Relaxed structures: I4/mmm Pt2Si(100) on P-4m2 InGaAs2(100) [zincblende (110)]

1 cell of Pt2Si(100) on 1 of InGaAs2(100), with [010] along [010]; the film is strained by +4.8% and −0.4% in the plane and −2.5% along its normal. The learned potential PET-MAD placed the film on the substrate, for up to three pairs of terminations. DFT then relaxed up to 6 Å on each side of the interface, with the rest of the substrate held and the rest of the film rigid, and the same atoms of each slab alone.

The strained slab of I4/mmm Pt2Si(100) alone (12 Pt and 6 Si atoms), relaxed in r2SCAN+rVV10:
18
Lattice="4.1287 0 0 0 5.929 0 0 0 23.04" pbc="T T F"
Si 4.096 1.851 6.668
Pt 2.032 0.514 6.825
Pt 2.032 3.188 6.825
Si 2.032 4.816 8.572
Pt 4.096 0.325 8.663
Pt 4.096 3.376 8.663
Si 4.096 1.85 10.542
Pt 2.032 0.378 10.553
Pt 2.032 3.323 10.553
Pt 4.096 0.347 12.474
Pt 4.097 3.353 12.473
Si 2.033 4.815 12.479
Pt 2.031 0.414 14.359
Pt 2.031 3.286 14.361
Si 4.096 1.853 14.463
Pt 4.093 0.252 16.207
Pt 4.093 3.452 16.209
Si 2.03 4.817 16.32

The interface (12 As, 6 Ga, 6 In, 12 Pt and 6 Si atoms), relaxed in r2SCAN+rVV10:
42
Lattice="4.1287 0 0 0 5.929 0 0 0 48" pbc="T T F"
As 2.058 4.101 6.788
In 4.123 5.509 7.426
As 0 1.605 9.034
Ga 2.066 2.978 8.988
As 2.065 4.307 11.103
In 0.001 5.923 11.126
As 0 1.602 13.175
Ga 2.064 2.965 13.175
In 0 0 15.24
As 2.064 4.327 15.24
As 0 1.602 17.304
Ga 2.064 2.965 17.304
In 0 0 19.369
As 2.064 4.327 19.369
As 0 1.602 21.433
Ga 2.064 2.965 21.433
In 0 0 23.497
As 2.064 4.327 23.497
Ga 2.064 2.945 25.531
As 0 1.59 25.588
As 2.067 4.357 27.552
In 0.002 0.031 27.706
Ga 2.053 3.324 29.739
As 0.006 1.674 29.782
Pt 2.104 1.521 31.597
Si 0.047 5.839 31.63
Pt 2.11 4.627 31.764
Pt 0.045 1.465 33.534
Si 2.108 2.945 33.558
Pt 0.044 4.369 33.649
Pt 2.11 1.439 35.472
Pt 2.108 4.442 35.515
Si 0.045 5.918 35.497
Pt 0.046 1.472 37.41
Si 2.111 2.934 37.416
Pt 0.045 4.395 37.411
Pt 2.109 1.405 39.298
Pt 2.108 4.462 39.296
Si 0.045 5.901 39.4
Pt 0.042 1.571 41.147
Pt 0.042 4.3 41.144
Si 2.107 2.936 41.257
